Relaxed structures: P-4m2 AlInP2(100) [zincblende (110)] on Pnma Ca3AsN(100)

3 cells of AlInP2(100) on 1 of Ca3AsN(100), with [011] along [001]; the film is strained by −3.1% and −3.8% in the plane and +2.7% along its normal. The learned potential PET-MAD placed the film on the substrate, for up to three pairs of terminations. DFT then relaxed up to 6 Å on each side of the interface, with the rest of the substrate held and the rest of the film rigid, and the same atoms of each slab alone.

The strained slab of P-4m2 AlInP2(100) [zincblende (110)] alone (15 Al, 15 In and 30 P atoms), relaxed in r2SCAN+rVV10:
60
Lattice="6.6993 0 0 0 9.4959 0 0 0 32" pbc="T T F"
P 4.019 2.983 6.526
P 1.786 6.149 6.526
P 6.251 9.314 6.525
Al 5.987 2.004 7.238
Al 3.754 5.169 7.24
Al 1.522 8.336 7.238
In 2.977 2.24 8.739
In 0.745 5.405 8.74
In 5.211 8.573 8.739
P 0.584 2.921 8.937
P 5.052 6.088 8.938
P 2.816 9.251 8.937
P 4.098 3.043 10.89
P 1.866 6.209 10.889
P 6.332 9.374 10.89
Al 6.28 2.214 10.957
Al 4.047 5.38 10.956
Al 1.814 8.544 10.956
In 2.954 2.232 12.979
P 0.562 2.911 12.976
In 0.721 5.398 12.979
P 5.028 6.077 12.976
In 5.187 8.563 12.979
P 2.795 9.242 12.976
Al 6.295 2.236 15.031
P 4.123 3.074 15.034
Al 4.062 5.401 15.031
P 1.89 6.239 15.034
Al 1.828 8.566 15.031
P 6.356 9.405 15.034
In 2.954 2.232 17.089
P 0.562 2.911 17.085
In 0.721 5.398 17.089
P 5.028 6.077 17.085
In 5.187 8.563 17.089
P 2.795 9.242 17.085
Al 6.295 2.236 19.14
P 4.123 3.074 19.143
Al 4.062 5.401 19.14
P 1.89 6.239 19.143
Al 1.828 8.566 19.14
P 6.356 9.405 19.143
In 2.935 2.223 21.16
P 0.539 2.902 21.21
In 0.702 5.388 21.16
P 5.005 6.067 21.21
In 5.168 8.554 21.16
P 2.772 9.232 21.21
P 4.109 3.056 23.23
P 1.876 6.221 23.23
P 6.342 9.386 23.23
Al 6.286 2.223 23.307
Al 4.053 5.388 23.307
Al 1.82 8.553 23.307
In 2.614 1.991 24.885
In 0.381 5.156 24.885
In 4.847 8.322 24.885
P 0.375 2.78 25.475
P 4.841 5.946 25.475
P 2.608 9.111 25.475

The interface (15 Al, 14 As, 42 Ca, 15 In, 14 N and 30 P atoms), relaxed in r2SCAN+rVV10:
130
Lattice="6.6993 0 0 0 9.4959 0 0 0 56" pbc="T T F"
Ca 5.583 0.003 6.646
Ca 1.184 4.774 6.732
Ca 3.209 2.331 7.825
N 3.674 9.48 7.79
N 3.094 4.74 7.86
Ca 3.469 7.116 7.858
As 0.074 2.322 8.053
As 0.004 7.115 8.078
Ca 5.177 4.609 9.247
Ca 1.653 9.379 9.452
Ca 4.991 0.146 9.656
Ca 1.873 4.861 9.838
As 3.349 2.382 11.148
Ca 0.226 2.372 11.232
N 6.664 4.745 11.236
Ca 6.502 7.112 11.193
As 3.325 7.176 11.267
N 0.008 9.489 11.251
Ca 4.825 0.17 12.68
Ca 4.825 4.578 12.68
Ca 1.475 4.918 13.079
Ca 1.475 9.326 13.079
As 6.693 2.374 14.466
Ca 3.583 7.122 14.523
N 3.35 0 14.552
Ca 3.116 2.374 14.581
N 3.35 4.748 14.552
As 0.006 7.122 14.638
Ca 5.224 0.17 16.025
Ca 5.224 4.578 16.025
Ca 1.874 4.918 16.424
Ca 1.874 9.326 16.424
As 3.356 2.374 17.811
N 0 0 17.897
Ca 0.234 2.374 17.926
N 0 4.748 17.897
Ca 6.466 7.122 17.868
As 3.343 7.122 17.983
Ca 4.825 0.17 19.37
Ca 4.825 4.578 19.37
Ca 1.475 4.918 19.769
Ca 1.475 9.326 19.769
N 3.35 0 21.242
As 6.693 2.374 21.157
N 3.35 4.748 21.242
Ca 3.583 7.122 21.213
Ca 3.116 2.374 21.272
As 0.006 7.122 21.328
Ca 5.224 0.17 22.715
Ca 5.224 4.578 22.715
Ca 1.874 4.918 23.114
Ca 1.874 9.326 23.114
N 0.003 0.009 24.508
As 3.349 2.43 24.536
Ca 6.467 7.136 24.511
Ca 0.204 2.371 24.63
As 3.379 7.078 24.63
N 0.017 4.749 24.653
Ca 4.824 4.684 26
Ca 4.972 0.12 26.219
Ca 1.576 9.252 26.261
Ca 1.593 5.001 26.487
N 3.213 0.045 27.723
As 0.099 7.172 27.735
As 6.563 2.126 27.837
Ca 3.216 2.342 27.859
N 3.551 4.829 28.126
Ca 3.735 7.296 28.072
Ca 5.742 4.607 29.003
Ca 1.853 0.052 29.481
In 2.895 4.684 30.239
In 5.29 1.347 30.376
P 4.56 8.423 30.623
P 2.94 2.227 30.721
In 0.047 7.348 30.653
P 0.64 5.063 31.061
P 4.067 5.372 32.505
P 1.629 8.543 32.473
P 6.325 2.118 32.603
Al 1.856 1.418 32.684
Al 3.83 7.698 32.703
Al 6.185 4.436 32.902
In 2.881 4.535 34.604
In 0.561 7.723 34.647
In 5.109 1.311 34.664
P 4.843 8.338 34.727
P 2.728 2.041 34.759
P 0.494 5.229 34.832
Al 1.681 1.325 36.764
P 6.208 2.163 36.768
Al 6.147 4.49 36.764
P 3.975 5.329 36.768
Al 3.914 7.655 36.764
P 1.742 8.494 36.768
In 5.039 1.321 38.822
P 2.647 2 38.819
In 2.806 4.487 38.822
P 0.414 5.166 38.819
In 0.573 7.652 38.822
P 4.88 8.331 38.819
Al 1.681 1.325 40.873
P 6.208 2.163 40.877
Al 6.147 4.49 40.873
P 3.975 5.329 40.877
Al 3.914 7.655 40.873
P 1.742 8.494 40.877
In 5.039 1.321 42.932
P 2.647 2 42.928
In 2.806 4.487 42.932
P 0.414 5.166 42.928
In 0.573 7.652 42.932
P 4.88 8.331 42.928
Al 1.666 1.302 44.948
Al 6.133 4.467 44.948
Al 3.899 7.633 44.948
P 6.184 2.132 45.02
P 3.951 5.298 45.02
P 1.718 8.463 45.02
P 2.669 2.012 46.968
P 0.436 5.178 46.968
P 4.902 8.343 46.968
In 5.061 1.331 47.17
In 2.828 4.496 47.17
In 0.595 7.662 47.17
Al 1.376 1.092 48.666
Al 5.842 4.258 48.666
Al 3.609 7.423 48.666
P 6.109 2.075 49.382
P 3.876 5.24 49.382
P 1.643 8.405 49.382

The strained slab of P-4m2 AlInP2(100) [zincblende (110)] alone (15 Al, 15 In and 30 P atoms), relaxed in r2SCAN+rVV10:
60
Lattice="6.6993 0 0 0 9.4959 0 0 0 32" pbc="T T F"
P 2.47 1.894 6.516
P 0.236 5.059 6.515
P 4.703 8.225 6.516
In 4.721 1.112 7.087
In 2.487 4.277 7.087
In 0.255 7.442 7.087
Al 1.692 1.343 8.682
Al 6.159 4.508 8.682
Al 3.926 7.673 8.682
P 6.206 2.171 8.762
P 3.973 5.336 8.762
P 1.74 8.501 8.762
In 5.03 1.332 10.829
P 2.631 2.008 10.787
In 2.797 4.497 10.829
P 0.397 5.174 10.787
In 0.564 7.662 10.829
P 4.864 8.339 10.787
Al 1.686 1.342 12.858
P 6.213 2.18 12.861
Al 6.152 4.507 12.858
P 3.98 5.346 12.861
Al 3.919 7.672 12.858
P 1.747 8.511 12.861
In 5.044 1.339 14.916
P 2.653 2.018 14.913
In 2.811 4.504 14.916
P 0.42 5.183 14.913
In 0.578 7.669 14.916
P 4.886 8.348 14.913
Al 1.686 1.342 16.967
P 6.213 2.18 16.971
Al 6.152 4.507 16.967
P 3.98 5.346 16.971
Al 3.919 7.672 16.967
P 1.747 8.511 16.971
In 5.044 1.339 19.026
P 2.653 2.018 19.022
In 2.811 4.504 19.026
P 0.42 5.183 19.022
In 0.578 7.669 19.026
P 4.886 8.348 19.022
Al 1.672 1.319 21.041
Al 6.138 4.484 21.041
Al 3.905 7.65 21.041
P 6.19 2.15 21.114
P 3.957 5.315 21.114
P 1.724 8.48 21.114
P 2.675 2.029 23.061
P 0.442 5.195 23.061
P 4.908 8.36 23.061
In 5.067 1.348 23.264
In 2.833 4.513 23.264
In 0.6 7.679 23.264
Al 1.381 1.109 24.76
Al 5.847 4.275 24.76
Al 3.614 7.44 24.76
P 6.114 2.092 25.476
P 3.881 5.257 25.476
P 1.648 8.422 25.476

The interface (15 Al, 14 As, 42 Ca, 15 In, 14 N and 30 P atoms), relaxed in r2SCAN+rVV10:
130
Lattice="6.6993 0 0 0 9.4959 0 0 0 57.6" pbc="T T F"
Ca 1.332 4.791 7.262
Ca 1.332 9.459 7.26
N 3.221 4.778 8.417
Ca 3.675 7.122 8.373
N 3.221 9.465 8.416
Ca 3.407 2.374 8.454
As 0.198 2.375 8.557
As 0.127 7.126 8.632
Ca 5.29 0.105 9.767
Ca 5.29 4.642 9.768
Ca 1.936 4.881 10.378
Ca 1.935 9.361 10.376
Ca 0.187 2.374 11.743
As 3.398 2.375 11.674
Ca 6.471 7.122 11.744
N 6.686 4.754 11.753
N 6.686 9.49 11.753
As 3.365 7.123 11.868
Ca 4.825 0.17 13.202
Ca 4.825 4.578 13.202
Ca 1.475 4.918 13.601
Ca 1.475 9.326 13.601
As 6.693 2.374 14.988
Ca 3.583 7.122 15.045
N 3.35 0 15.074
Ca 3.116 2.374 15.104
N 3.35 4.748 15.074
As 0.006 7.122 15.16
Ca 5.224 0.17 16.547
Ca 5.224 4.578 16.547
Ca 1.874 4.918 16.946
Ca 1.874 9.326 16.946
As 3.356 2.374 18.334
N 0 0 18.419
Ca 0.234 2.374 18.449
N 0 4.748 18.419
Ca 6.466 7.122 18.39
As 3.343 7.122 18.505
Ca 4.825 0.17 19.892
Ca 4.825 4.578 19.892
Ca 1.475 4.918 20.291
Ca 1.475 9.326 20.291
As 6.693 2.374 21.679
Ca 3.583 7.122 21.735
N 3.35 0 21.764
Ca 3.116 2.374 21.794
N 3.35 4.748 21.764
As 0.006 7.122 21.85
Ca 5.224 0.17 23.238
Ca 5.224 4.578 23.238
Ca 1.874 4.918 23.637
Ca 1.874 9.326 23.637
As 3.33 2.324 24.922
Ca 0.266 2.371 25.081
N 0.018 4.763 25.075
Ca 6.467 7.117 25.079
As 3.318 7.176 25.238
N 6.672 9.471 25.17
Ca 4.746 4.508 26.45
Ca 4.805 0.229 26.514
Ca 1.496 4.914 26.98
Ca 1.457 9.36 27.142
As 6.535 2.323 28.004
N 3.493 4.706 28.331
As 0.029 7.07 28.551
Ca 2.773 2.57 28.793
Ca 3.219 6.936 28.944
N 3.225 0.088 29.065
Ca 5.476 4.568 29.493
Ca 5.476 0.176 29.651
In 2.47 0.382 31.131
P 1.934 2.927 31.488
In 0.096 6.915 31.451
P 4.37 6.197 31.59
P 0.164 9.325 31.907
In 4.056 3.821 32.27
P 1.31 5.942 33.512
P 3.545 9.208 33.466
Al 1.186 3.6 33.631
P 5.715 2.771 33.743
Al 3.472 6.888 33.653
Al 5.739 0.416 33.81
In 2.407 0.459 35.614
In 0.154 6.76 35.631
P 2.151 2.95 35.703
P 4.42 6.173 35.706
In 4.527 3.688 35.78
P 0.02 9.246 35.81
Al 5.679 0.489 37.763
P 5.74 2.816 37.767
Al 1.213 3.654 37.763
P 1.274 5.981 37.767
Al 3.446 6.82 37.763
P 3.507 9.146 37.767
In 2.338 0.492 39.821
P 2.179 2.979 39.818
In 4.571 3.657 39.821
P 4.412 6.144 39.818
In 0.105 6.823 39.821
P 6.646 9.309 39.818
Al 5.679 0.489 41.872
P 5.74 2.816 41.876
Al 1.213 3.654 41.872
P 1.274 5.981 41.876
Al 3.446 6.82 41.872
P 3.507 9.146 41.876
In 2.338 0.492 43.931
P 2.179 2.979 43.927
In 4.571 3.657 43.931
P 4.412 6.144 43.927
In 0.105 6.823 43.931
P 6.646 9.309 43.927
Al 5.665 0.512 45.947
Al 1.198 3.677 45.947
Al 3.432 6.842 45.947
P 5.716 2.846 46.019
P 1.25 6.012 46.019
P 3.483 9.177 46.019
P 2.201 2.967 47.967
P 4.434 6.132 47.967
P 6.668 9.297 47.967
In 2.36 0.483 48.169
In 4.593 3.648 48.169
In 0.127 6.813 48.169
Al 5.374 0.721 49.665
Al 0.908 3.887 49.665
Al 3.141 7.052 49.665
P 5.641 2.904 50.381
P 1.175 6.069 50.381
P 3.408 9.235 50.381
